Relaxed structures from a DFT study of one Ne atom in organosilicate glass (SiCOH) with one methyl group to three Si (modelled as Si30C10O55H30)

They can include metastable forms, forms that only their symmetry keeps from distorting, and reference structures, such as a clean host or a free molecule. Many lattices were held, and may come from another functional. Learned potentials proposed many of the starting structures, and made any amorphous part.

A cell of the film with one added Ne (10 C, 30 H, 1 Ne, 55 O and 30 Si atoms), relaxed in r2SCAN+rVV10:
126
Lattice="12.0529 -0.1665 0.149 -0.1665 11.8521 0.194 0.1479 0.1981 12.4905" pbc="T T T"
O 10.385 0.081 0.241
O 3.818 9.142 0.527
C 8.332 9.479 0.542
H 2.925 3.976 0.565
H 9.407 9.655 0.589
O 4.225 1.173 0.687
Si 2.645 1.56 0.752
Si 8.736 5.387 0.756
H 7.837 10.331 1.013
O 5.665 7.345 1.127
H 8.098 8.593 1.135
O 6.649 2.107 1.169
C 2.375 3.311 1.24
H 1.313 3.573 1.189
H 10.249 7.274 1.177
O 9.308 2.146 1.429
Si 10.109 0.768 1.676
Si 5.452 1.169 1.713
O 7.942 4.343 1.723
H 2.786 6.368 1.677
Si 4.412 8.208 1.721
O 1.891 0.534 1.795
C 9.721 6.535 1.788
Si 7.909 2.76 1.956
O 5.855 11.517 2.138
H 2.73 3.496 2.26
H 10.467 5.943 2.327
C 3.135 7.09 2.421
O 11.477 1.084 2.485
H 9.114 7.065 2.528
O 9.011 11.609 2.702
H 2.273 7.664 2.774
Si 0.73 0.471 2.923
O 4.988 9.143 2.927
H 11.719 7.741 3.149
O 4.913 1.721 3.151
H 3.542 6.53 3.27
Si 5.719 10.488 3.393
O 7.765 2.415 3.516
O 0.12 10.799 3.451
O 7.209 10.157 3.948
Si 8.597 10.975 4.126
C 11.719 7.913 4.226
O 1.239 1.178 4.279
H 0.652 7.809 4.468
Si 4.936 1.016 4.62
Si 11.359 9.663 4.635
O 9.754 9.965 4.591
O 4.868 11.255 4.556
H 10.98 7.244 4.677
O 8.574 0.353 4.979
Si 7.776 1.771 4.986
O 3.629 1.45 5.419
O 6.242 1.52 5.441
H 6.302 7.772 5.449
H 1.73 3.935 5.62
Ne 3.019 8.437 5.552
Si 2.024 1.49 5.667
O 8.511 2.834 5.929
H 6.926 6.191 5.949
H 5.184 6.507 5.991
C 6.169 6.953 6.163
O 11.826 9.977 6.154
C 1.486 3.12 6.309
H 0.402 3.12 6.467
O 1.729 0.342 6.769
H 11.98 6.668 7.031
H 1.964 3.323 7.272
Si 8.931 3.233 7.426
O 9.732 4.635 7.397
H 0.751 5.459 7.638
Si 11.327 10.106 7.68
C 0.053 6.281 7.817
Si 6.33 7.551 7.892
O 3.203 10.309 7.931
O 10.5 11.476 7.885
O 9.881 2.064 8.04
O 10.38 8.857 8.04
O 7.77 8.295 8.087
O 5.168 8.635 8.221
Si 1.92 11.247 8.209
O 8.108 0.082 8.28
O 7.59 3.348 8.318
H 3.648 4.646 8.369
Si 9.646 0.535 8.522
H 0.504 6.962 8.546
O 0.61 10.305 8.459
Si 10.497 5.479 8.58
O 6.211 6.3 8.931
Si 9.164 8.219 8.896
Si 4.467 9.92 8.876
O 5.448 11.208 8.903
H 3.108 6.158 9.115
O 9.537 6.668 9.135
O 2.418 0.285 9.336
C 3.597 5.199 9.313
Si 6.753 11.847 9.595
O 10.693 4.452 9.815
Si 7.176 3.01 9.852
O 6.632 1.49 9.953
H 2.969 4.625 10.004
Si 5.294 5.445 9.97
O 9.863 0.445 10.126
O 6.003 4.014 10.276
O 9.038 9.04 10.284
O 3.962 9.56 10.367
O 0.235 0.335 10.688
H 1.306 8.021 10.667
Si 1.83 0.258 10.846
O 8.498 3.196 10.775
O 7.209 10.918 10.825
Si 10.004 3.727 11.075
O 6.664 8.411 11.242
Si 10.917 0.861 11.273
Si 7.861 9.52 11.318
O 10.979 2.473 11.404
O 5.244 6.229 11.405
H 2.514 7.018 11.499
C 1.936 7.945 11.561
O 2.276 1.537 11.718
Si 3.031 9.42 11.687
O 2.111 10.76 11.798
Si 6.37 7.113 12.16
O 9.926 4.775 12.297
O 7.763 6.31 12.325
H 1.271 7.877 12.429

A cell of the film with one added Ne (10 C, 30 H, 1 Ne, 55 O and 30 Si atoms), relaxed in r2SCAN+rVV10:
126
Lattice="12.0529 -0.1665 0.149 -0.1665 11.8521 0.194 0.1479 0.1981 12.4905" pbc="T T T"
O 10.39 0.082 0.244
O 3.813 9.139 0.524
C 8.345 9.476 0.534
H 2.905 3.981 0.555
H 9.42 9.656 0.575
O 4.224 1.188 0.686
Si 2.641 1.562 0.749
Si 8.745 5.389 0.763
H 7.85 10.324 1.011
O 5.672 7.355 1.128
H 8.119 8.586 1.126
O 6.651 2.118 1.173
C 2.359 3.313 1.23
H 1.294 3.567 1.177
H 10.265 7.272 1.19
O 9.311 2.149 1.429
Si 10.109 0.77 1.678
Si 5.451 1.18 1.711
O 7.951 4.348 1.734
H 2.799 6.361 1.663
Si 4.413 8.209 1.718
O 1.891 0.536 1.793
C 9.733 6.534 1.797
Si 7.913 2.764 1.962
O 5.849 11.526 2.133
H 2.71 3.502 2.25
H 10.475 5.937 2.338
C 3.144 7.079 2.413
O 11.477 1.086 2.486
H 9.126 7.063 2.537
O 9.007 11.613 2.701
H 2.277 7.642 2.771
Si 0.729 0.47 2.92
O 4.979 9.15 2.923
O 4.912 1.732 3.15
H 11.732 7.731 3.161
H 3.556 6.514 3.256
Si 5.71 10.495 3.387
O 0.114 10.799 3.445
O 7.772 2.414 3.521
O 7.2 10.162 3.944
Si 8.592 10.974 4.123
Ne 10.803 3.685 4.205
C 11.731 7.915 4.237
O 1.236 1.174 4.279
H 0.668 7.827 4.481
O 4.858 11.264 4.55
Si 4.932 1.024 4.617
Si 11.354 9.665 4.631
O 9.747 9.958 4.58
H 11.001 7.241 4.696
O 8.573 0.349 4.982
Si 7.776 1.768 4.989
O 3.625 1.462 5.417
O 6.239 1.519 5.44
H 6.302 7.76 5.453
H 1.696 3.931 5.619
Si 2.02 1.489 5.667
O 8.505 2.827 5.94
H 6.899 6.168 5.954
H 5.163 6.517 6
O 11.815 9.992 6.148
C 6.156 6.945 6.169
C 1.468 3.114 6.31
H 0.385 3.099 6.475
O 1.735 0.338 6.767
H 11.976 6.658 7.03
H 1.949 3.324 7.271
Si 8.929 3.23 7.433
O 9.731 4.632 7.399
H 0.749 5.449 7.634
Si 11.325 10.107 7.677
C 0.053 6.273 7.816
Si 6.331 7.544 7.895
O 3.204 10.299 7.928
O 10.499 11.474 7.897
O 9.881 2.063 8.045
O 10.382 8.852 8.03
O 7.774 8.284 8.078
O 5.176 8.633 8.229
Si 1.922 11.24 8.205
O 8.105 0.081 8.283
O 7.59 3.349 8.328
H 3.649 4.641 8.382
Si 9.644 0.534 8.53
H 0.507 6.954 8.542
O 0.611 10.298 8.451
Si 10.498 5.475 8.582
O 6.214 6.296 8.939
Si 9.166 8.216 8.889
Si 4.468 9.917 8.878
O 5.444 11.21 8.905
H 3.112 6.157 9.124
O 9.542 6.666 9.137
O 2.419 0.277 9.333
C 3.599 5.197 9.325
Si 6.75 11.846 9.597
O 10.692 4.449 9.817
Si 7.177 3.007 9.861
O 6.632 1.488 9.959
H 2.971 4.627 10.017
Si 5.297 5.443 9.979
O 9.856 0.447 10.134
O 6.005 4.012 10.287
O 9.039 9.044 10.272
O 3.96 9.557 10.367
O 0.231 0.334 10.681
H 1.306 8.01 10.663
Si 1.826 0.252 10.841
O 8.499 3.194 10.784
O 7.206 10.913 10.825
Si 10.006 3.726 11.08
O 6.672 8.406 11.238
Si 10.917 0.862 11.275
Si 7.866 9.518 11.312
O 10.982 2.473 11.408
O 5.25 6.228 11.414
H 2.514 7.011 11.499
C 1.934 7.937 11.558
O 2.275 1.529 11.715
Si 3.026 9.414 11.684
O 2.103 10.752 11.793
Si 6.378 7.114 12.164
O 9.93 4.776 12.299
O 7.771 6.312 12.335
H 1.267 7.87 12.425

A cell of the film with one added Ne (10 C, 30 H, 1 Ne, 55 O and 30 Si atoms), relaxed in r2SCAN+rVV10:
126
Lattice="12.0529 -0.1665 0.149 -0.1665 11.8521 0.194 0.1479 0.1981 12.4905" pbc="T T T"
O 10.398 0.078 0.248
O 3.823 9.143 0.523
C 8.34 9.475 0.538
H 2.931 3.977 0.56
H 9.416 9.653 0.578
O 4.223 1.172 0.687
Si 2.643 1.561 0.752
Si 8.743 5.388 0.761
H 7.848 10.325 1.014
O 5.659 7.338 1.136
H 8.113 8.587 1.133
O 6.644 2.116 1.173
C 2.38 3.314 1.238
H 1.319 3.581 1.19
H 10.259 7.272 1.193
O 9.305 2.14 1.423
Si 10.11 0.766 1.68
Si 5.449 1.172 1.713
O 7.951 4.341 1.727
H 2.788 6.363 1.691
Si 4.409 8.21 1.722
O 1.887 0.54 1.796
C 9.728 6.531 1.798
Si 7.91 2.759 1.957
O 5.856 11.522 2.139
H 2.739 3.499 2.256
H 10.472 5.935 2.337
C 3.119 7.107 2.422
O 11.473 1.09 2.494
H 9.12 7.058 2.539
H 2.247 7.69 2.735
O 9.01 11.607 2.703
Si 0.727 0.475 2.927
O 4.985 9.147 2.926
O 4.908 1.723 3.152
H 11.727 7.737 3.161
H 3.502 6.574 3.298
Ne 5.477 4.791 3.353
Si 5.716 10.491 3.393
O 7.771 2.412 3.517
O 0.115 10.803 3.453
O 7.205 10.157 3.949
Si 8.595 10.972 4.127
C 11.731 7.918 4.237
O 1.239 1.177 4.284
H 0.669 7.827 4.476
Si 4.934 1.02 4.621
Si 11.357 9.666 4.638
O 9.75 9.96 4.589
O 4.866 11.26 4.556
H 11.001 7.244 4.697
O 8.573 0.35 4.981
Si 7.778 1.77 4.987
O 3.629 1.454 5.423
O 6.242 1.522 5.44
H 6.291 7.749 5.449
H 1.719 3.933 5.628
Si 2.024 1.489 5.673
O 8.514 2.83 5.932
H 6.891 6.16 5.955
H 5.156 6.506 6.006
C 6.15 6.937 6.17
O 11.819 9.986 6.156
C 1.482 3.117 6.317
H 0.398 3.11 6.478
O 1.731 0.34 6.773
H 11.974 6.666 7.033
H 1.961 3.321 7.28
Si 8.931 3.229 7.43
O 9.731 4.631 7.403
H 0.75 5.455 7.632
Si 11.327 10.105 7.685
C 0.053 6.277 7.817
Si 6.329 7.542 7.895
O 3.205 10.302 7.927
O 10.504 11.474 7.901
O 9.88 2.06 8.045
O 10.381 8.853 8.04
O 7.774 8.277 8.076
O 5.177 8.634 8.229
Si 1.923 11.241 8.209
O 8.109 0.075 8.286
O 7.589 3.343 8.321
H 3.649 4.632 8.384
Si 9.646 0.532 8.532
H 0.507 6.957 8.545
O 0.614 10.297 8.458
Si 10.5 5.475 8.585
O 6.211 6.296 8.941
Si 9.163 8.212 8.893
Si 4.469 9.919 8.876
O 5.447 11.21 8.902
H 3.107 6.146 9.127
O 9.542 6.663 9.142
O 2.423 0.278 9.337
C 3.598 5.188 9.326
Si 6.752 11.844 9.598
O 10.7 4.448 9.818
Si 7.179 3.006 9.857
O 6.636 1.487 9.959
H 2.973 4.615 10.02
Si 5.296 5.439 9.98
O 9.857 0.446 10.137
O 6.008 4.01 10.284
O 9.028 9.037 10.278
O 3.961 9.562 10.366
O 0.234 0.334 10.681
H 1.312 8.014 10.666
Si 1.829 0.255 10.845
O 8.503 3.195 10.777
O 7.201 10.911 10.828
Si 10.009 3.725 11.079
Si 10.92 0.86 11.278
O 6.66 8.406 11.251
Si 7.858 9.515 11.319
O 10.983 2.471 11.411
O 5.246 6.221 11.416
H 2.52 7.015 11.503
C 1.94 7.942 11.562
O 2.272 1.534 11.719
Si 3.032 9.419 11.687
O 2.108 10.756 11.799
Si 6.37 7.109 12.171
O 9.93 4.777 12.297
O 7.766 6.312 12.337
H 1.273 7.873 12.428

A cell of the film with one added Ne (10 C, 30 H, 1 Ne, 55 O and 30 Si atoms), relaxed in r2SCAN+rVV10:
126
Lattice="12.0529 -0.1665 0.149 -0.1665 11.8521 0.194 0.1479 0.1981 12.4905" pbc="T T T"
O 10.377 0.062 0.23
O 3.805 9.118 0.513
C 8.328 9.458 0.533
H 2.902 3.957 0.551
H 9.405 9.625 0.579
O 4.211 1.159 0.671
Si 2.63 1.54 0.746
Si 8.731 5.369 0.745
H 7.841 10.315 1.001
O 5.654 7.322 1.115
H 8.088 8.575 1.129
O 6.638 2.095 1.152
C 2.358 3.292 1.231
H 1.295 3.551 1.185
H 10.242 7.257 1.168
O 9.298 2.126 1.413
Si 10.1 0.75 1.665
Si 5.441 1.156 1.695
O 7.937 4.325 1.713
H 2.77 6.353 1.672
Si 4.403 8.188 1.708
O 1.886 0.515 1.795
C 9.715 6.518 1.777
Si 7.9 2.742 1.941
O 5.846 11.505 2.12
H 2.718 3.48 2.248
H 10.462 5.925 2.315
C 3.128 7.071 2.416
O 11.469 1.069 2.472
H 9.109 7.046 2.519
O 9.004 11.592 2.693
H 2.27 7.647 2.776
Si 0.718 0.454 2.916
O 4.979 9.129 2.908
O 4.903 1.709 3.134
H 11.715 7.724 3.139
H 3.539 6.508 3.26
Si 5.708 10.475 3.374
O 0.103 10.783 3.442
O 7.757 2.392 3.5
O 7.197 10.141 3.933
Si 8.586 10.956 4.115
C 11.717 7.897 4.217
O 1.22 1.159 4.275
H 0.653 7.801 4.456
O 4.857 11.244 4.537
Si 4.925 1.004 4.603
Si 11.346 9.645 4.626
O 9.74 9.945 4.581
H 10.984 7.222 4.67
O 8.56 0.334 4.969
Si 7.765 1.754 4.972
O 3.616 1.437 5.401
O 6.229 1.508 5.426
H 6.275 7.752 5.438
H 1.705 3.916 5.603
Si 2.012 1.474 5.658
O 8.502 2.816 5.914
H 6.916 6.174 5.935
H 5.173 6.479 5.995
O 11.816 9.959 6.143
C 6.156 6.933 6.155
C 1.472 3.104 6.298
H 0.389 3.097 6.464
Ne 2.532 7.806 6.495
O 1.724 0.328 6.762
H 11.951 6.647 7.01
H 1.956 3.316 7.257
Si 8.922 3.213 7.411
O 9.721 4.616 7.387
H 0.735 5.44 7.604
Si 11.326 10.087 7.672
C 0.038 6.261 7.794
Si 6.326 7.534 7.882
O 3.206 10.303 7.92
O 10.505 11.46 7.883
O 9.872 2.044 8.023
O 10.377 8.839 8.033
O 7.767 8.278 8.072
O 5.163 8.616 8.213
Si 1.917 11.232 8.201
O 8.106 0.054 8.266
O 7.581 3.328 8.303
H 3.66 4.631 8.342
O 0.614 10.278 8.443
Si 9.642 0.516 8.511
H 0.499 6.944 8.515
Si 10.489 5.459 8.569
O 6.215 6.283 8.923
Si 9.158 8.2 8.885
Si 4.465 9.904 8.866
O 5.449 11.19 8.893
H 3.115 6.146 9.081
O 9.53 6.648 9.125
O 2.408 0.269 9.331
C 3.6 5.185 9.285
Si 6.754 11.825 9.585
Si 7.173 2.991 9.839
O 10.691 4.434 9.804
O 6.638 1.47 9.942
H 2.963 4.613 9.969
Si 5.293 5.427 9.955
O 9.848 0.433 10.117
O 5.997 3.994 10.263
O 9.031 9.019 10.274
O 3.956 9.545 10.355
H 1.307 7.993 10.639
O 0.218 0.307 10.671
Si 1.812 0.233 10.837
O 8.494 3.184 10.761
O 7.206 10.897 10.817
Si 10.001 3.71 11.065
O 6.657 8.392 11.233
Si 10.906 0.842 11.262
Si 7.856 9.499 11.309
O 10.974 2.454 11.394
O 5.237 6.208 11.392
H 2.513 6.993 11.476
C 1.931 7.918 11.536
O 2.247 1.51 11.719
Si 3.02 9.396 11.671
O 2.095 10.733 11.784
Si 6.362 7.092 12.149
O 9.922 4.758 12.286
O 7.755 6.29 12.315
H 1.26 7.846 12.399

A cell of the film with one added Ne (10 C, 30 H, 1 Ne, 55 O and 30 Si atoms), relaxed in r2SCAN+rVV10:
126
Lattice="12.0529 -0.1665 0.149 -0.1665 11.8521 0.194 0.1479 0.1981 12.4905" pbc="T T T"
O 10.419 0.091 0.263
O 3.815 9.141 0.534
C 8.352 9.486 0.544
H 2.943 3.984 0.562
H 9.427 9.665 0.584
O 4.231 1.185 0.701
Si 2.651 1.57 0.759
Si 8.743 5.394 0.775
H 7.858 10.335 1.02
O 5.671 7.352 1.137
H 8.126 8.598 1.138
O 6.658 2.114 1.186
C 2.379 3.325 1.232
H 1.318 3.589 1.159
H 10.253 7.283 1.209
O 9.317 2.152 1.435
Si 10.122 0.778 1.693
Si 5.459 1.176 1.725
O 7.95 4.348 1.743
H 2.789 6.369 1.673
Si 4.414 8.209 1.728
O 1.893 0.551 1.805
C 9.719 6.544 1.814
Si 7.919 2.764 1.971
O 5.859 11.522 2.143
H 2.714 3.516 2.257
H 10.459 5.952 2.362
C 3.14 7.083 2.424
O 11.482 1.103 2.514
H 9.104 7.073 2.548
O 9.019 11.617 2.709
H 2.278 7.652 2.784
Si 0.739 0.487 2.939
O 4.986 9.148 2.932
O 4.923 1.726 3.167
H 11.756 7.741 3.173
H 3.549 6.514 3.265
Si 5.724 10.489 3.396
O 7.784 2.414 3.531
O 0.128 10.814 3.463
Ne 0.389 4.797 3.553
O 7.216 10.155 3.946
Si 8.605 10.971 4.128
C 11.752 7.925 4.249
O 1.256 1.19 4.294
H 0.687 7.836 4.496
Si 4.951 1.017 4.634
Si 11.369 9.673 4.644
O 9.761 9.957 4.583
O 4.881 11.257 4.565
H 11.02 7.251 4.705
O 8.584 0.344 4.989
Si 7.794 1.766 5
O 3.646 1.446 5.439
O 6.258 1.519 5.453
H 6.3 7.775 5.458
Si 2.042 1.497 5.683
H 1.829 3.946 5.656
O 8.533 2.823 5.947
H 6.902 6.183 5.956
H 5.166 6.529 6.01
C 6.16 6.959 6.174
O 11.822 10.002 6.163
C 1.524 3.134 6.323
H 0.434 3.17 6.431
O 1.736 0.351 6.783
H 11.979 6.663 7.036
H 1.964 3.31 7.309
Si 8.942 3.231 7.444
O 9.741 4.635 7.415
H 0.757 5.461 7.65
Si 11.334 10.114 7.693
C 0.059 6.283 7.826
Si 6.338 7.557 7.9
O 3.213 10.311 7.935
O 10.505 11.479 7.918
O 10.392 8.857 8.045
O 9.892 2.068 8.069
O 7.782 8.294 8.083
O 5.185 8.646 8.239
Si 1.93 11.249 8.217
O 8.113 0.088 8.3
O 7.597 3.348 8.33
H 3.662 4.651 8.377
H 0.51 6.971 8.547
O 0.621 10.305 8.464
Si 9.652 0.539 8.55
Si 10.505 5.484 8.596
O 6.224 6.307 8.943
Si 9.172 8.224 8.899
Si 4.474 9.928 8.888
O 5.449 11.221 8.918
H 3.12 6.166 9.118
O 9.544 6.673 9.147
O 2.433 0.283 9.345
C 3.608 5.207 9.32
Si 6.755 11.855 9.612
O 10.704 4.464 9.835
Si 7.185 3.017 9.866
O 6.639 1.498 9.973
H 2.979 4.636 10.01
Si 5.304 5.453 9.98
O 9.862 0.451 10.156
O 6.013 4.023 10.288
O 9.041 9.052 10.282
O 3.964 9.565 10.376
O 0.242 0.349 10.683
H 1.311 8.021 10.664
O 8.507 3.208 10.789
O 7.208 10.922 10.84
Si 1.837 0.261 10.852
Si 10.013 3.737 11.094
Si 10.929 0.871 11.289
O 6.676 8.414 11.253
Si 7.87 9.526 11.324
O 10.988 2.483 11.421
O 5.252 6.236 11.415
H 2.515 7.019 11.502
C 1.935 7.946 11.562
O 2.285 1.537 11.726
Si 3.029 9.421 11.693
O 2.108 10.76 11.806
Si 6.379 7.118 12.172
O 9.935 4.783 12.317
O 7.769 6.312 12.341
H 1.265 7.876 12.425

A cell of the film with one added Ne (10 C, 30 H, 1 Ne, 55 O and 30 Si atoms), relaxed in r2SCAN+rVV10:
126
Lattice="11.9381 -0.1924 -0.2767 -0.1928 12.2302 -0.2485 -0.2786 -0.251 11.684" pbc="T T T"
Si 3.574 7.652 -0.184
C 9.155 9.713 -0.244
O 3.031 9.176 -0.069
O 5.818 3.075 0.016
O 1.295 11.117 -0.009
O 3.375 4.135 0.084
O 0.788 4.557 0.13
O 2.422 6.6 0.215
Si 7.456 10.21 0.228
H 0.072 1.534 0.269
Si 4.255 2.796 0.334
H 9.799 9.735 0.637
Si 2.211 5.067 0.73
O 10.329 5.061 0.69
O 7.729 4.684 0.845
O 4.854 7.399 0.751
O 7.442 11.64 1.028
C 0.58 1.406 1.228
H 1.47 2.04 1.22
O 6.836 9.1 1.244
Si 0.857 11.9 1.335
H 11.722 7.682 1.59
H 9.461 2.192 1.713
Si 9.119 4.635 1.687
O 11.566 10.858 1.715
O 4.152 2.462 1.941
Si 5.801 8.038 1.872
H -0.076 1.781 2.018
H 1.426 8.43 2.245
O 6.505 1.449 2.529
C 9.445 2.998 2.455
O 2.055 11.892 2.463
Si 6.882 -0.111 2.616
C 2.215 4.993 2.569
O 6.613 6.847 2.569
C 0.409 8.333 2.642
O 5.297 11.302 2.586
H 2.07 3.967 2.923
O 8.988 5.76 2.864
Si 11.676 9.76 2.916
H 10.412 3.01 2.969
H 3.169 5.355 2.971
H 1.417 5.616 2.983
O 4.857 8.742 2.985
Si 5.261 2.312 3.098
H 8.676 2.75 3.192
O 5.87 3.745 3.546
H 0.454 7.653 3.501
O 10.165 9.597 3.463
Si 7.781 6.525 3.623
Si 4.858 10.189 3.687
O 7.629 11.877 3.671
Si 2.093 11.428 4.023
O 8.334 7.879 4.286
O 3.39 10.488 4.26
O 0.73 10.61 4.333
O 4.622 1.632 4.422
Si 9.398 8.996 4.741
O 7.147 5.633 4.815
O 5.964 10.233 4.882
Si 6.266 4.304 5.013
Si 7.321 11.117 5.068
H 10.172 5.264 5.184
O 2.425 0.474 5.271
O 8.578 10.193 5.453
Ne 5.265 7.616 5.589
Si 3.737 1.296 5.737
O 10.484 8.381 5.748
O 7.186 3.187 5.79
O 4.887 4.625 5.816
C 10.123 5.561 6.236
O 7.264 -0.062 6.513
O 3.301 2.647 6.516
H 9.069 5.675 6.512
O 0.703 7.101 6.46
Si 11.048 7.109 6.567
O 4.628 0.376 6.73
H 10.534 4.74 6.836
O 2.404 5.085 6.835
Si 3.735 4.163 6.873
H 7.394 8.996 7.254
Si 7.395 3.058 7.402
Si 1.869 6.507 7.416
Si 6.053 0.386 7.498
O 3.155 7.499 7.475
O 6.378 1.909 7.952
O 8.877 2.739 7.973
O 6.989 4.519 7.961
O 10.954 7.51 8.148
H 8.49 9.997 8.214
O 5.591 6.674 8.299
C 7.62 9.339 8.267
H 2.197 9.663 8.339
O 4.388 4.305 8.362
O 5.81 11.621 8.513
Si 4.336 7.67 8.573
O 4.83 9.192 8.576
Si 5.739 5.132 8.771
H 7.901 8.45 8.843
H 1.179 11.022 8.81
O 1.205 6.39 8.908
Si 6.117 10.094 9.009
C 2.027 10.401 9.127
H 2.908 11.043 9.18
H 8.701 0.155 9.497
H 10.45 0.437 9.455
Si 9.158 2.534 9.59
Si -0.023 7.208 9.634
C 9.512 0.761 9.916
H 3.655 1.395 9.917
O 3.742 7.17 9.977
O 10.372 3.5 10.063
O 6.065 4.994 10.344
O 11.092 6.031 10.324
O 7.808 2.973 10.384
O 0.447 8.498 10.482
O 6.189 10.117 10.63
Si 1.567 9.662 10.748
H 9.323 10.127 10.694
H 9.557 0.554 10.99
H 2.376 0.914 11.041
C 3.44 1.146 10.963
H 8.885 8.445 11.035
Si 10.987 4.606 11.075
H 4.011 0.245 11.216
Si 6.721 3.806 11.244

A cell of the film with one added Ne (10 C, 30 H, 1 Ne, 55 O and 30 Si atoms), relaxed in r2SCAN+rVV10:
126
Lattice="11.9381 -0.1924 -0.2767 -0.1928 12.2302 -0.2485 -0.2786 -0.251 11.684" pbc="T T T"
Si 3.576 7.648 -0.186
C 9.151 9.74 -0.24
O 3.026 9.169 -0.075
O 5.825 3.079 0.009
O 1.308 11.124 -0.004
O 3.376 4.125 0.062
O 0.79 4.552 0.1
O 2.427 6.591 0.216
Si 7.45 10.228 0.235
H 0.075 1.534 0.291
Si 4.262 2.792 0.323
H 9.796 9.766 0.64
Si 2.211 5.053 0.712
O 10.343 5.053 0.701
O 7.746 4.674 0.836
O 4.852 7.407 0.756
O 7.434 11.653 1.044
C 0.599 1.407 1.242
H 1.493 2.035 1.216
O 6.834 9.11 1.244
Si 0.871 11.899 1.345
H 11.712 7.697 1.566
H 9.472 2.175 1.696
Si 9.128 4.619 1.689
O 11.577 10.858 1.719
O 4.156 2.463 1.931
Si 5.81 8.039 1.871
H -0.042 1.79 2.042
H 1.42 8.404 2.257
C 9.452 2.975 2.444
C 2.203 4.948 2.549
O 6.634 6.841 2.541
O 2.069 11.882 2.473
Si 6.878 -0.109 2.638
O 6.502 1.452 2.557
C 0.394 8.323 2.635
O 5.298 11.298 2.614
H 2.01 3.923 2.881
O 8.985 5.728 2.881
Si 11.68 9.756 2.917
H 10.417 2.984 2.962
H 3.171 5.256 2.961
H 1.433 5.599 2.973
O 4.881 8.73 3.005
Si 5.253 2.323 3.1
H 8.68 2.722 3.176
O 5.856 3.761 3.543
H 0.41 7.631 3.484
O 10.168 9.605 3.466
Si 7.78 6.52 3.617
Si 4.866 10.176 3.708
O 7.628 11.867 3.688
Si 2.101 11.416 4.033
O 8.343 7.876 4.267
O 3.395 10.473 4.275
O 0.737 10.596 4.336
O 4.599 1.655 4.422
Ne 2.927 7.371 4.572
Si 9.403 8.99 4.738
O 7.114 5.66 4.817
O 5.97 10.213 4.906
Si 6.248 4.32 5.011
Si 7.325 11.103 5.084
H 10.178 5.251 5.191
O 2.424 0.465 5.28
O 8.584 10.179 5.463
Si 3.731 1.299 5.742
O 10.487 8.366 5.741
O 7.179 3.203 5.779
O 4.869 4.628 5.818
C 10.121 5.551 6.242
O 7.271 -0.073 6.528
O 3.296 2.642 6.535
H 9.066 5.667 6.51
O 0.701 7.096 6.473
Si 11.046 7.1 6.571
O 4.636 0.375 6.717
H 10.527 4.732 6.847
Si 3.729 4.161 6.886
O 2.396 5.081 6.859
H 7.404 9.015 7.272
Si 7.394 3.066 7.389
Si 1.87 6.51 7.431
Si 6.053 0.389 7.497
O 3.162 7.497 7.476
O 6.377 1.915 7.939
O 8.876 2.742 7.957
O 6.994 4.526 7.954
O 10.945 7.508 8.15
H 8.488 10.024 8.238
O 5.599 6.68 8.288
C 7.621 9.361 8.286
H 2.194 9.668 8.339
O 4.395 4.309 8.369
O 5.797 11.633 8.519
Si 4.343 7.672 8.574
O 4.83 9.197 8.586
Si 5.746 5.14 8.768
H 1.184 11.032 8.813
O 1.207 6.409 8.925
H 7.903 8.475 8.864
Si 6.111 10.109 9.019
C 2.027 10.404 9.128
H 2.912 11.041 9.183
H 10.472 0.456 9.437
H 8.726 0.157 9.477
Si 9.159 2.54 9.574
Si -0.031 7.22 9.642
C 9.531 0.771 9.898
H 3.668 1.382 9.911
O 3.754 7.162 9.978
O 10.36 3.521 10.05
O 6.08 5.002 10.34
O 11.086 6.045 10.336
O 7.804 2.963 10.368
O 0.431 8.515 10.486
O 6.18 10.141 10.64
Si 1.566 9.666 10.748
H 9.315 10.154 10.696
H 9.577 0.563 10.972
H 2.393 0.897 11.037
C 3.456 1.135 10.958
H 8.886 8.47 11.041
Si 10.985 4.612 11.071
H 4.033 0.238 11.212
Si 6.729 3.805 11.235
